Relaxed point defects in CaIn2P2 (R-3m)

Each is one defect in a periodic cell, named by the atoms that it adds and removes. Nearby atoms may have rearranged, and its site needn't be the most stable one. Unless it was free, the lattice is the bulk crystal's, which may come from another functional.

One In vacancy (Ca10In19P20, charge -1), relaxed in r2SCAN:
49
Lattice="4.0533 4.6803 8.7325 10.1331 -3.5102 0 6.0799 5.8504 -8.7325" pbc="T T T"
P 10.116 3.529 -6.952
P 14.196 3.529 -6.945
In 14.14 1.144 -5.799
In 8.098 4.68 -5.758
In 12.15 4.689 -5.771
In 6.137 1.144 -3.021
In 14.197 1.23 -3.007
In 10.139 1.251 -3.007
In 8.107 4.681 -2.958
In 12.161 4.689 -2.968
In 16.218 4.668 -2.966
In 10.08 8.151 -3.026
P 10.104 -1.156 -1.886
P 4.086 2.349 -1.878
P 8.095 2.347 -1.779
P 12.175 2.356 -1.786
P 14.189 5.844 -1.79
P 18.24 5.834 -1.783
P 6.082 5.852 -1.787
P 10.131 5.86 -1.785
Ca 4.089 -0.009 0.023
Ca 8.085 0.012 0.006
Ca 12.16 0.037 0.044
Ca 10.143 3.513 0.04
Ca 12.165 6.986 0.021
Ca 16.212 6.995 0.04
Ca 10.094 10.492 0.027
Ca 14.251 3.478 0.118
Ca 6.102 3.605 0.135
Ca 8.059 6.987 0.116
P 2.002 1.14 1.76
P 10.118 1.142 1.779
P 14.157 1.145 1.768
P 6.072 1.173 1.787
P 8.152 4.66 1.768
P 12.192 4.684 1.807
P 16.226 4.69 1.809
P 10.146 8.181 1.801
In 12.199 2.3 2.914
In 4.02 2.392 2.913
In 8.113 2.399 2.92
In 10.098 5.801 2.927
In 14.255 5.825 2.934
In 10.136 -1.171 2.964
In 8.153 2.303 5.712
In 12.114 2.293 5.711
In 6.087 5.865 6.035
P 6.075 3.49 6.843
P 10.134 3.507 6.935

One In vacancy (Ca10In19P20, charge -3), relaxed in r2SCAN:
49
Lattice="4.0533 4.6803 8.7325 10.1331 -3.5102 0 6.0799 5.8504 -8.7325" pbc="T T T"
P 10.126 3.518 -6.922
P 14.198 3.512 -6.91
In 14.123 1.117 -5.771
In 12.155 4.69 -5.76
In 8.097 4.666 -5.745
In 10.139 1.137 -2.956
In 14.2 1.123 -2.956
In 6.052 1.194 -2.965
In 12.161 4.671 -2.954
In 16.227 4.686 -2.954
In 10.169 8.21 -2.965
In 8.109 4.671 -2.946
P 10.114 -1.169 -1.753
P 4.072 2.344 -1.754
P 8.108 2.34 -1.787
P 12.178 2.339 -1.787
P 14.187 5.843 -1.785
P 18.248 5.849 -1.78
P 6.083 5.861 -1.797
P 10.13 5.858 -1.785
Ca 0.026 0.011 -0.02
Ca 4.027 0.025 -0.032
Ca 8.108 0.003 0.007
Ca 12.158 -0.04 -0.015
Ca 10.156 3.497 0.032
Ca 12.161 7.017 0.016
Ca 16.217 7.027 0.021
Ca 14.238 3.473 0.115
Ca 6.07 3.565 0.09
Ca 8.061 6.989 0.102
P 14.121 1.13 1.726
P 8.165 4.647 1.718
P 16.223 4.733 1.727
P 2.021 1.145 1.833
P 6.069 1.166 1.804
P 10.122 1.159 1.822
P 12.183 4.683 1.827
P 10.135 8.183 1.812
In 8.096 2.417 2.949
In 10.137 -1.16 2.978
In 12.222 2.3 2.954
In 4.052 2.423 2.955
In 10.07 5.797 2.958
In 14.266 5.797 2.963
In 6.084 5.866 5.247
In 8.069 2.355 5.767
In 12.185 2.361 5.766
P 10.122 3.515 6.937
P 6.076 3.511 6.976

One In vacancy (Ca10In19P20, charge -2, atomic moments summing to 0.5 μB), relaxed in r2SCAN:
49
Lattice="4.0533 4.6803 8.7325 10.1331 -3.5102 0 6.0799 5.8504 -8.7325" pbc="T T T"
P 10.12 3.524 -6.938
P 14.198 3.522 -6.929
In 14.135 1.131 -5.785
In 12.152 4.69 -5.768
In 8.098 4.673 -5.749
In 6.094 1.174 -2.994
In 10.138 1.188 -2.981
In 14.196 1.174 -2.979
In 8.11 4.676 -2.95
In 12.162 4.677 -2.963
In 16.223 4.679 -2.959
In 10.131 8.182 -2.992
P 10.12 -1.171 -1.821
P 4.067 2.339 -1.816
P 8.102 2.343 -1.784
P 12.173 2.348 -1.783
P 14.187 5.843 -1.787
P 18.246 5.843 -1.782
P 6.082 5.855 -1.792
P 10.132 5.858 -1.786
Ca 4.05 0.01 -0.006
Ca 8.1 0.007 0.002
Ca 12.157 -0.01 0.013
Ca 10.146 3.507 0.037
Ca 12.163 7.004 0.015
Ca 16.214 7.01 0.03
Ca 10.136 10.524 0
Ca 14.243 3.477 0.119
Ca 6.085 3.583 0.11
Ca 8.062 6.989 0.109
P 14.141 1.135 1.748
P 8.155 4.654 1.744
P 2.013 1.144 1.803
P 10.121 1.15 1.8
P 6.07 1.169 1.79
P 12.184 4.686 1.815
P 16.226 4.711 1.771
P 10.144 8.185 1.803
In 12.211 2.301 2.932
In 4.039 2.405 2.938
In 8.102 2.407 2.933
In 10.082 5.801 2.942
In 14.257 5.811 2.947
In 10.135 -1.164 2.973
In 6.088 5.865 5.646
In 8.107 2.328 5.74
In 12.148 2.33 5.737
P 6.078 3.512 6.914
P 10.127 3.513 6.936

One P vacancy (Ca10In20P19, charge +1), relaxed in r2SCAN:
49
Lattice="4.0533 4.6803 8.7325 10.1331 -3.5102 0 6.0799 5.8504 -8.7325" pbc="T T T"
P 14.17 3.501 -6.966
P 10.116 3.517 -6.935
In 14.214 1.19 -5.761
In 12.152 4.658 -5.767
In 8.101 4.7 -5.737
In 6.099 1.171 -2.971
In 10.153 1.182 -2.968
In 16.198 4.566 -3.002
In 12.104 4.661 -2.98
In 10.14 8.202 -2.985
In 14.365 1.262 -2.946
In 7.91 4.789 -2.921
P 10.124 -1.178 -1.81
P 12.232 2.334 -1.792
P 4.1 2.407 -1.811
P 8.103 2.39 -1.782
P 14.18 5.79 -1.83
P 18.196 5.784 -1.815
P 10.066 5.874 -1.804
Ca 4.06 -0.005 -0.011
Ca 8.104 -0.017 -0.023
Ca 12.17 0 -0.012
Ca 10.133 3.517 -0.007
Ca 12.167 7.035 -0.014
Ca 16.196 7.009 -0.018
Ca 6.095 3.404 0.066
Ca 14.103 3.563 0.085
Ca 8.196 7.077 0.082
P 6.078 1.148 1.8
P 10.134 1.147 1.804
P 2.033 1.166 1.767
P 14.213 1.179 1.76
P 8.094 4.686 1.764
P 12.146 4.685 1.812
P 16.222 4.683 1.801
P 10.153 8.195 1.795
In 10.124 -1.215 2.924
In 4.047 2.342 2.958
In 8.106 2.332 2.953
In 12.165 2.323 2.961
In 6.081 5.853 2.972
In 10.117 5.858 2.974
In 14.18 5.867 2.975
In 8.12 2.327 5.738
In 12.143 2.308 5.75
In 6.106 5.887 5.755
P 6.094 3.526 6.918
P 10.129 3.502 6.919
Ca 4.065 4.674 8.71

One P vacancy (Ca10In20P19, charge +3), relaxed in r2SCAN:
49
Lattice="4.0533 4.6803 8.7325 10.1331 -3.5102 0 6.0799 5.8504 -8.7325" pbc="T T T"
P 10.146 3.496 -6.937
P 14.179 3.506 -6.949
In 14.187 1.184 -5.876
In 8.118 4.713 -5.867
In 12.157 4.656 -5.756
In 13.773 0.941 -3.154
In 8.522 4.471 -3.151
In 16.227 5.103 -3.154
In 10.113 1.134 -2.96
In 6.067 1.17 -2.977
In 12.205 4.671 -2.981
In 10.141 8.204 -2.989
P 10.134 -1.168 -1.773
P 12.167 2.349 -1.762
P 4.076 2.382 -1.765
P 8.081 2.378 -1.78
P 14.202 5.824 -1.785
P 18.232 5.813 -1.77
P 10.137 5.869 -1.774
Ca 10.149 -3.489 -0.013
Ca 4.066 -0.024 -0.002
Ca 8.104 -0.012 0.004
Ca 12.166 0.019 0.029
Ca 10.107 3.52 0.045
Ca 12.186 7.028 0.015
Ca 16.213 7.027 0
Ca 6.073 3.358 0.145
Ca 14.047 3.579 0.132
Ca 8.236 7.088 0.114
P 6.081 1.135 1.836
P 2.046 1.18 1.779
P 10.129 1.175 1.802
P 14.212 1.188 1.778
P 16.196 4.648 1.76
P 8.068 4.697 1.765
P 12.129 4.691 1.847
P 10.156 8.188 1.832
In 10.134 -1.198 2.856
In 8.104 2.343 2.973
In 12.162 2.323 2.981
In 4.06 2.356 2.971
In 10.092 5.834 2.991
In 14.178 5.849 2.976
In 6.073 5.851 2.995
In 8.101 2.393 5.754
In 12.172 2.369 5.765
In 6.066 5.826 5.778
P 10.135 3.519 6.936
P 6.071 3.509 6.958

One P vacancy (Ca10In20P19, charge -1), relaxed in r2SCAN:
49
Lattice="4.0533 4.6803 8.7325 10.1331 -3.5102 0 6.0799 5.8504 -8.7325" pbc="T T T"
P 10.121 3.52 -6.961
P 14.182 3.512 -6.952
In 12.159 4.658 -5.759
In 14.251 1.221 -5.665
In 8.125 4.694 -5.691
In 10.23 1.136 -2.982
In 6.103 1.156 -2.976
In 12.082 4.681 -2.955
In 10.073 8.182 -2.997
In 14.792 1.455 -2.851
In 7.735 4.589 -2.863
In 15.97 4.402 -2.789
P 10.143 -1.203 -1.825
P 8.185 2.211 -1.796
P 12.295 2.319 -1.833
P 4.109 2.4 -1.824
P 9.968 5.839 -1.85
P 18.152 5.8 -1.835
P 14.063 5.951 -1.776
Ca 10.146 3.495 -0.058
Ca 4.041 -0.001 -0.024
Ca 8.138 -0.047 -0.009
Ca 12.191 0.002 -0.038
Ca 6.136 3.381 -0.014
Ca 14.133 3.614 0
Ca 16.189 7.03 -0.023
Ca 20.257 7.018 -0.002
Ca 8.136 7.092 0.02
Ca 12.104 7.054 -0.008
P 14.233 1.194 1.722
P 8.098 4.692 1.726
P 2.015 1.175 1.786
P 6.087 1.152 1.786
P 10.151 1.166 1.776
P 12.152 4.691 1.787
P 16.251 4.707 1.82
P 10.134 8.203 1.773
In 8.123 2.346 2.942
In 12.176 2.331 2.939
In 4.048 2.351 2.936
In 6.093 5.86 2.959
In 10.115 5.873 2.953
In 14.19 5.873 2.959
In 10.128 -1.16 3.085
In 12.147 2.288 5.74
In 8.073 2.365 5.741
In 6.125 5.89 5.753
P 6.04 3.539 6.891
P 10.124 3.497 6.904

One P vacancy (Ca10In20P19, charge -3), relaxed in r2SCAN:
49
Lattice="4.0533 4.6803 8.7325 10.1331 -3.5102 0 6.0799 5.8504 -8.7325" pbc="T T T"
P 10.142 3.511 -6.971
P 14.187 3.496 -6.952
In 12.175 4.656 -5.771
In 14.183 1.161 -5.617
In 8.123 4.679 -5.609
In 6.064 1.195 -2.984
In 10.13 1.213 -2.993
In 12.168 4.693 -2.956
In 10.116 8.17 -2.977
In 14.588 1.413 -2.725
In 16.224 4.171 -2.661
In 7.706 4.923 -2.728
P 10.155 -1.145 -1.84
P 4.019 2.283 -1.787
P 8.102 2.281 -1.81
P 12.094 2.357 -1.786
P 10.167 5.855 -1.797
P 14.189 5.907 -1.819
P 18.298 5.918 -1.801
Ca 6.071 3.445 -0.108
Ca 10.098 3.513 -0.071
Ca 14.137 3.545 -0.113
Ca 16.222 6.996 -0.065
Ca 8.165 7.089 -0.08
Ca 10.144 -3.492 0.011
Ca 4.032 -0.024 -0.024
Ca 8.123 -0.022 -0.019
Ca 12.158 -0.003 -0.049
Ca 12.159 7.046 -0.037
P 14.202 1.175 1.723
P 8.075 4.696 1.712
P 16.213 4.66 1.721
P 10.134 1.128 1.811
P 2.027 1.16 1.771
P 6.08 1.171 1.77
P 12.15 4.679 1.761
P 10.143 8.214 1.762
In 4.028 2.334 2.941
In 12.159 2.335 2.931
In 8.112 2.35 2.938
In 6.068 5.867 2.931
In 10.11 5.889 2.927
In 14.203 5.85 2.929
In 10.131 -1.24 3.163
In 8.103 2.338 5.747
In 12.196 2.331 5.737
In 6.091 5.863 5.739
P 6.071 3.523 6.879
P 10.146 3.512 6.889

One P vacancy (Ca10In20P19, charge +2, atomic moments summing to 0.4 μB), relaxed in r2SCAN:
49
Lattice="4.0533 4.6803 8.7325 10.1331 -3.5102 0 6.0799 5.8504 -8.7325" pbc="T T T"
P 14.173 3.509 -6.961
P 10.12 3.519 -6.897
In 14.206 1.201 -5.798
In 8.096 4.72 -5.786
In 12.162 4.674 -5.759
In 6.093 1.158 -2.969
In 10.161 1.163 -2.969
In 14.267 1.212 -2.979
In 16.207 4.64 -3.021
In 12.129 4.672 -2.975
In 10.145 8.209 -2.983
In 7.997 4.76 -2.947
P 10.124 -1.184 -1.814
P 12.216 2.337 -1.802
P 4.091 2.396 -1.822
P 8.107 2.39 -1.821
P 14.188 5.795 -1.806
P 18.207 5.788 -1.802
P 10.086 5.878 -1.806
Ca 4.065 -0.004 -0.005
Ca 8.103 -0.011 -0.021
Ca 12.169 0.012 -0.016
Ca 10.123 3.522 -0.005
Ca 12.173 7.03 -0.001
Ca 16.199 7.009 -0.014
Ca 6.092 3.396 0.07
Ca 14.091 3.564 0.089
Ca 8.197 7.075 0.087
P 6.081 1.149 1.802
P 2.035 1.18 1.779
P 10.13 1.156 1.792
P 14.213 1.18 1.759
P 8.088 4.685 1.764
P 12.143 4.679 1.828
P 16.216 4.677 1.815
P 10.15 8.192 1.831
In 10.122 -1.196 2.906
In 8.107 2.333 2.959
In 12.164 2.311 2.962
In 4.061 2.352 2.961
In 6.079 5.843 2.975
In 10.108 5.835 2.979
In 14.174 5.855 2.973
In 8.119 2.326 5.744
In 12.143 2.308 5.751
In 6.094 5.863 5.758
P 6.095 3.518 6.937
P 10.131 3.497 6.928
Ca 4.062 4.682 8.708

One P vacancy (Ca10In20P19, charge -2, atomic moments summing to 0.5 μB), relaxed in r2SCAN:
49
Lattice="4.0533 4.6803 8.7325 10.1331 -3.5102 0 6.0799 5.8504 -8.7325" pbc="T T T"
P 10.126 3.522 -6.958
P 14.188 3.509 -6.949
In 12.168 4.659 -5.767
In 14.21 1.19 -5.67
In 8.114 4.693 -5.636
In 6.089 1.175 -2.984
In 10.175 1.181 -2.988
In 12.133 4.696 -2.959
In 10.103 8.18 -2.986
In 14.622 1.366 -2.818
In 7.683 4.783 -2.773
In 16.125 4.259 -2.684
P 10.154 -1.167 -1.831
P 4.058 2.327 -1.804
P 8.14 2.256 -1.804
P 12.195 2.341 -1.812
P 10.075 5.848 -1.825
P 14.135 5.929 -1.799
P 18.246 5.879 -1.815
Ca 6.104 3.413 -0.059
Ca 10.127 3.501 -0.067
Ca 14.144 3.579 -0.061
Ca 8.141 7.088 -0.053
Ca 10.136 -3.498 0.005
Ca 4.036 -0.012 -0.02
Ca 8.133 -0.031 -0.014
Ca 12.171 -0.002 -0.04
Ca 12.133 7.049 -0.029
Ca 16.207 7.017 -0.045
P 14.217 1.184 1.719
P 8.09 4.696 1.716
P 10.144 1.141 1.803
P 2.022 1.168 1.781
P 6.087 1.164 1.778
P 12.155 4.685 1.767
P 16.227 4.684 1.765
P 10.135 8.207 1.765
In 4.039 2.342 2.938
In 12.168 2.337 2.934
In 8.121 2.35 2.94
In 6.082 5.862 2.939
In 10.116 5.88 2.937
In 14.195 5.865 2.943
In 10.133 -1.206 3.149
In 12.179 2.318 5.737
In 8.093 2.351 5.744
In 6.102 5.869 5.743
P 6.062 3.531 6.888
P 10.139 3.507 6.898

One P vacancy (Ca10In20P19, charge -4, atomic moments summing to 0.4 μB), relaxed in r2SCAN:
49
Lattice="4.0533 4.6803 8.7325 10.1331 -3.5102 0 6.0799 5.8504 -8.7325" pbc="T T T"
Ca 6.09 5.859 -8.71
P 10.171 3.499 -7.003
P 14.197 3.502 -6.953
In 12.181 4.659 -5.782
In 14.159 1.158 -5.592
In 8.146 4.669 -5.601
In 6.059 1.203 -2.979
In 10.127 1.218 -2.991
In 12.165 4.694 -2.957
In 10.109 8.162 -2.97
In 14.65 1.443 -2.715
In 16.226 4.113 -2.682
In 7.661 4.952 -2.725
P 10.152 -1.152 -1.85
P 4.019 2.284 -1.777
P 8.093 2.281 -1.806
P 12.109 2.357 -1.798
P 10.162 5.859 -1.786
P 14.193 5.884 -1.803
P 18.299 5.904 -1.787
Ca 12.158 0.002 -0.055
Ca 6.069 3.507 -0.104
Ca 10.105 3.532 -0.094
Ca 14.17 3.511 -0.109
Ca 16.233 6.98 -0.067
Ca 8.121 7.058 -0.063
Ca 4.032 -0.018 -0.02
Ca 8.123 -0.014 -0.019
Ca 12.16 7.04 -0.025
P 10.133 1.184 1.725
P 8.089 4.684 1.739
P 16.194 4.661 1.708
P 2.019 1.159 1.767
P 6.081 1.18 1.773
P 14.176 1.159 1.751
P 12.153 4.681 1.766
P 10.14 8.214 1.768
In 4.012 2.322 2.949
In 8.128 2.349 2.938
In 12.137 2.334 2.928
In 6.063 5.869 2.907
In 10.116 5.892 2.935
In 14.21 5.856 2.925
In 10.129 -1.171 3.158
In 12.18 2.315 5.742
In 6.1 5.862 5.729
In 8.111 2.305 5.752
P 6.077 3.516 6.874
P 10.14 3.509 6.896

One interstitial Ca atom (Ca11In20P20, charge +2), relaxed in r2SCAN:
51
Lattice="4.0533 4.6803 8.7325 10.1331 -3.5102 0 6.0799 5.8504 -8.7325" pbc="T T T"
P 14.069 3.408 -7.058
P 10.109 3.528 -6.953
In 14.144 1.107 -5.761
In 15.892 4.464 -5.783
In 12.128 4.623 -5.765
In 8.077 4.659 -5.748
In 14.165 1.143 -2.965
In 6.082 1.209 -2.96
In 10.153 1.193 -2.966
In 12.139 4.644 -2.968
In 8.094 4.654 -2.97
In 16.036 4.565 -2.914
In 10.294 8.094 -2.904
P 18.227 5.843 -1.995
P 10.181 -1.148 -1.765
P 4.059 2.345 -1.759
P 8.121 2.335 -1.779
P 12.166 2.336 -1.77
P 6.058 5.804 -1.763
P 10.123 5.809 -1.781
P 14.129 5.856 -1.792
Ca 16.136 6.996 -0.066
Ca 4.055 0.015 0.02
Ca 8.17 -0.004 -0.034
Ca 12.191 0.003 0.029
Ca 6.095 3.506 0.019
Ca 10.129 3.5 0.016
Ca 14.175 3.492 0.016
Ca 8.097 6.998 -0.009
Ca 12.139 7.073 -0.023
P 6.223 1.093 1.725
P 12.157 4.831 1.733
P 8.117 4.678 1.8
P 16.191 4.66 1.765
P 10.105 8.219 1.759
P 10.213 1.133 1.929
P 14.155 1.13 1.935
P 2.034 1.212 1.929
In 4.385 2.153 2.975
In 8.164 2.355 2.989
In 12.186 2.716 2.972
In 6.093 5.851 2.978
In 10.095 5.917 2.981
In 14.222 5.9 2.976
Ca 12.149 -0.002 3.907
In 8.128 2.353 5.764
In 12.171 2.528 5.831
In 6.116 5.873 5.757
P 6.116 3.54 6.956
P 10.121 3.549 6.961
Ca 4.075 4.681 8.71

One interstitial Ca atom (Ca11In20P20, charge +1, atomic moments summing to 0.4 μB), loosely relaxed in r2SCAN:
51
Lattice="4.0533 4.6803 8.7325 10.1331 -3.5102 0 6.0799 5.8504 -8.7325" pbc="T T T"
P 14.063 3.426 -7.053
P 10.107 3.543 -6.942
In 14.156 1.129 -5.759
In 12.132 4.651 -5.763
In 8.084 4.71 -5.747
In 14.181 1.15 -2.961
In 6.081 1.195 -2.958
In 10.154 1.186 -2.963
In 12.138 4.646 -2.959
In 8.104 4.659 -2.962
In 16.074 4.545 -2.902
In 10.261 8.058 -2.902
P 18.234 5.83 -1.924
P 10.173 -1.16 -1.773
P 4.053 2.335 -1.775
P 8.12 2.328 -1.781
P 12.172 2.327 -1.776
P 14.144 5.842 -1.785
P 6.07 5.787 -1.736
P 10.124 5.788 -1.738
Ca 16.149 6.996 -0.058
Ca 4.043 0.014 0.014
Ca 8.164 -0.015 -0.047
Ca 12.185 0.01 0.012
Ca 6.1 3.5 0.014
Ca 10.136 3.487 0.027
Ca 14.181 3.494 0.016
Ca 8.103 7.002 0.022
Ca 12.144 7.07 -0.014
P 6.21 1.104 1.698
P 12.166 4.826 1.742
P 8.123 4.683 1.805
P 16.197 4.673 1.779
P 10.118 8.227 1.777
P 2.014 1.246 1.911
P 10.206 1.164 1.872
P 14.161 1.162 1.858
In 9.783 -1.319 2.954
In 4.386 2.198 2.952
In 8.16 2.345 2.971
In 12.192 2.681 2.952
In 6.083 5.843 2.962
In 10.107 5.915 2.984
In 14.22 5.907 2.979
Ca 12.154 -0.016 3.922
In 6.102 5.855 5.747
In 8.117 2.33 5.754
In 12.162 2.48 5.844
P 6.103 3.521 6.951
P 10.111 3.532 6.954
Ca 4.067 4.679 8.718

One interstitial In atom (Ca10In21P20, charge +1), loosely relaxed in r2SCAN:
51
Lattice="4.0533 4.6803 8.7325 10.1331 -3.5102 0 6.0799 5.8504 -8.7325" pbc="T T T"
P 14.108 3.46 -7.007
P 10.124 3.511 -6.937
In 14.164 1.147 -5.762
In 8.086 4.656 -5.772
In 12.141 4.656 -5.764
In 14.173 1.149 -2.967
In 6.071 1.196 -2.972
In 10.157 1.191 -2.968
In 8.096 4.672 -2.989
In 12.142 4.655 -2.967
In 16.021 4.566 -2.916
In 10.329 8.075 -2.916
P 10.184 -1.143 -1.763
P 4.051 2.34 -1.779
P 8.11 2.34 -1.81
P 12.171 2.342 -1.778
P 6.071 5.803 -1.768
P 10.117 5.8 -1.767
P 14.129 5.871 -1.775
P 18.228 5.851 -1.78
Ca 4.062 0.009 0.027
Ca 8.142 0.009 -0.03
Ca 12.188 0.007 0.024
Ca 6.105 3.499 -0.006
Ca 10.111 3.498 -0.004
Ca 14.188 3.507 0.009
Ca 8.094 6.997 0.016
Ca 12.138 7.05 0.01
Ca 16.16 7.009 -0.013
P 6.164 1.122 1.742
P 2.021 1.134 1.794
P 10.135 1.174 1.789
P 14.221 1.17 1.786
P 8.114 4.677 1.801
P 16.201 4.675 1.789
P 12.161 4.768 1.756
P 10.11 8.196 1.78
In 9.979 -1.279 2.9
In 4.21 2.246 2.907
In 12.172 2.511 2.902
In 8.134 2.347 2.965
In 6.089 5.854 2.962
In 10.115 5.875 2.975
In 14.2 5.868 2.978
In 12.162 -0.006 4.24
In 8.136 2.347 5.751
In 12.169 2.56 5.82
In 6.101 5.858 5.751
P 6.134 3.532 6.957
P 10.112 3.546 6.969
Ca 4.07 4.669 8.721

One interstitial In atom (Ca10In21P20, charge +3), relaxed in r2SCAN:
51
Lattice="4.0533 4.6803 8.7325 10.1331 -3.5102 0 6.0799 5.8504 -8.7325" pbc="T T T"
P 10.121 3.515 -6.952
P 14.161 3.496 -6.904
In 14.174 1.121 -5.761
In 8.09 4.654 -5.77
In 12.122 4.649 -5.74
In 14.156 1.133 -2.984
In 6.074 1.218 -2.994
In 10.152 1.212 -2.987
In 12.155 4.635 -2.975
In 8.106 4.659 -3.005
In 16.081 4.599 -2.812
In 10.267 8.113 -2.811
P 10.17 -1.149 -1.822
P 4.056 2.328 -1.779
P 8.108 2.341 -1.817
P 12.169 2.339 -1.784
P 6.075 5.811 -1.827
P 10.137 5.82 -1.806
P 14.15 5.871 -1.813
P 18.234 5.849 -1.652
Ca 12.183 0.011 -0.053
Ca 0.044 0.002 0.019
Ca 4.078 -0.003 0.006
Ca 8.091 0.033 -0.035
Ca 6.109 3.494 -0.03
Ca 10.114 3.498 -0.033
Ca 14.178 3.508 -0.003
Ca 8.099 6.966 0.046
Ca 12.161 7.027 0.044
Ca 16.156 7.034 0.04
P 10.107 1.182 1.727
P 14.224 1.18 1.741
P 2.034 1.145 1.752
P 8.105 4.671 1.781
P 12.147 4.693 1.848
P 16.2 4.679 1.768
P 10.129 8.19 1.774
P 6.111 1.153 1.85
In 10.081 -1.19 2.8
In 4.103 2.325 2.809
In 12.163 2.375 2.805
In 8.131 2.373 2.963
In 6.099 5.87 2.954
In 10.09 5.872 2.974
In 14.214 5.865 2.977
In 12.157 -0.009 4.426
In 8.131 2.337 5.725
In 6.117 5.862 5.729
In 12.17 2.475 5.94
P 6.125 3.515 6.915
P 10.11 3.536 6.917

One interstitial In atom (Ca10In21P20, charge -1), relaxed in r2SCAN:
51
Lattice="4.0533 4.6803 8.7325 10.1331 -3.5102 0 6.0799 5.8504 -8.7325" pbc="T T T"
P 14.012 3.489 -6.985
P 10.059 3.526 -6.9
In 14.115 1.181 -5.774
In 8.033 4.729 -5.773
In 12.071 4.745 -5.77
In 6.054 1.15 -2.989
In 10.111 1.143 -2.978
In 14.164 1.164 -2.982
In 8.066 4.693 -2.981
In 12.108 4.688 -2.972
In 16.129 4.679 -2.973
In 10.108 8.112 -2.776
P 10.11 -1.191 -1.799
P 4.044 2.332 -1.815
P 8.079 2.335 -1.833
P 12.13 2.33 -1.818
P 6.042 5.845 -1.788
P 14.11 5.856 -1.773
P 10.083 5.77 -1.704
P 18.127 5.863 -1.701
Ca 8.102 -0.004 -0.051
Ca 12.189 -0.047 -0.037
Ca 6.067 3.486 -0.011
Ca 10.097 3.471 -0.01
Ca 14.135 3.519 -0.02
Ca 8.053 7.01 0.033
Ca 12.111 7.032 0.048
Ca 16.093 7.038 0.001
Ca 20.169 7.015 0.017
Ca 4.031 0.067 0.123
P 1.849 1.131 1.729
P 6.176 1.131 1.702
P 10.192 1.12 1.686
P 14.189 1.196 1.725
P 8.119 4.677 1.784
P 12.13 4.705 1.772
P 16.163 4.709 1.769
P 10.071 8.198 1.807
In 9.887 -1.231 2.927
In 8.29 2.279 2.926
In 12.154 2.372 2.963
In 6.075 5.898 2.971
In 10.11 5.861 2.954
In 14.143 5.856 2.972
In 12.663 -0.539 3.584
In 5.524 2.974 3.577
In 8.088 2.341 5.753
In 12.103 2.34 5.778
In 6.061 5.815 5.774
P 10.085 3.526 6.956
P 6.108 3.525 7.06

One interstitial In atom (Ca10In21P20, charge -3), relaxed in r2SCAN:
51
Lattice="4.0533 4.6803 8.7325 10.1331 -3.5102 0 6.0799 5.8504 -8.7325" pbc="T T T"
P 14.136 3.465 -7.107
P 10.05 3.482 -7.013
In 14.184 1.245 -5.828
In 12.093 4.542 -5.79
In 8.082 4.735 -5.809
In 6.12 1.163 -3.019
In 10.167 1.177 -3.022
In 14.229 1.23 -3.02
In 8.131 4.724 -3.004
In 12.193 4.676 -2.981
In 10.139 8.326 -2.969
In 16.369 4.622 -2.922
P 10.183 -1.18 -1.869
P 4.084 2.367 -1.897
P 8.132 2.353 -1.865
P 12.179 2.309 -1.799
P 10.13 5.869 -1.776
P 14.188 5.871 -1.751
P 6.098 5.798 -1.718
P 18.292 5.921 -1.582
Ca 4.162 0.038 -0.074
Ca 8.224 -0.025 -0.119
Ca 10.113 3.555 -0.077
Ca 12.135 7.077 -0.092
Ca 12.2 -0.009 -0.021
Ca 6.034 3.52 0.014
Ca 14.183 3.531 -0.002
Ca 8.103 7.049 0.019
Ca 16.171 7.041 0.002
Ca 0.081 0.068 0.079
P 6.272 1.153 1.493
P 2.19 1.145 1.668
P 14.142 1.231 1.738
P 10.204 1.28 1.662
P 12.134 4.819 1.666
P 8.108 4.741 1.751
P 16.204 4.699 1.8
P 10.109 8.215 1.773
In 8.094 2.367 2.868
In 12.181 2.549 2.895
In 6.008 5.821 2.901
In 10.124 5.891 2.927
In 14.158 5.867 2.917
In 4.369 1.026 3.334
In 8.903 -0.534 3.433
In 12.178 -0.399 3.508
In 8.118 2.314 5.698
In 12.189 2.28 5.703
In 6.124 5.845 5.69
P 10.165 3.497 6.859
P 6.147 3.558 6.94

One interstitial In atom (Ca10In21P20, charge +2, atomic moments summing to 0.6 μB), loosely relaxed in r2SCAN:
51
Lattice="4.0533 4.6803 8.7325 10.1331 -3.5102 0 6.0799 5.8504 -8.7325" pbc="T T T"
P 14.133 3.472 -6.963
P 10.122 3.514 -6.946
In 14.168 1.131 -5.762
In 12.133 4.648 -5.754
In 8.086 4.656 -5.771
In 14.162 1.141 -2.975
In 6.073 1.206 -2.982
In 10.154 1.202 -2.977
In 12.145 4.645 -2.972
In 8.1 4.663 -2.995
In 16.038 4.574 -2.882
In 10.307 8.09 -2.88
P 10.177 -1.145 -1.791
P 4.056 2.336 -1.776
P 8.109 2.341 -1.81
P 12.169 2.341 -1.779
P 6.07 5.806 -1.794
P 10.126 5.812 -1.787
P 14.137 5.869 -1.794
P 18.233 5.852 -1.74
Ca 0.032 -0.003 0
Ca 4.069 0.006 0.018
Ca 8.12 0.019 -0.031
Ca 12.188 0.008 -0.008
Ca 6.107 3.497 -0.011
Ca 10.113 3.498 -0.015
Ca 14.182 3.505 0.008
Ca 8.096 6.983 0.024
Ca 12.149 7.039 0.026
Ca 16.157 7.019 0.005
P 2.027 1.145 1.784
P 6.141 1.136 1.796
P 10.128 1.174 1.767
P 14.218 1.172 1.776
P 8.11 4.676 1.793
P 12.154 4.733 1.801
P 16.201 4.676 1.776
P 10.118 8.194 1.774
In 10.02 -1.237 2.858
In 4.164 2.281 2.868
In 12.169 2.451 2.866
In 8.136 2.361 2.966
In 6.094 5.863 2.96
In 10.102 5.877 2.975
In 14.21 5.869 2.976
In 12.157 -0.012 4.329
In 8.133 2.345 5.741
In 6.112 5.864 5.742
In 12.17 2.528 5.86
P 6.128 3.526 6.938
P 10.112 3.542 6.945
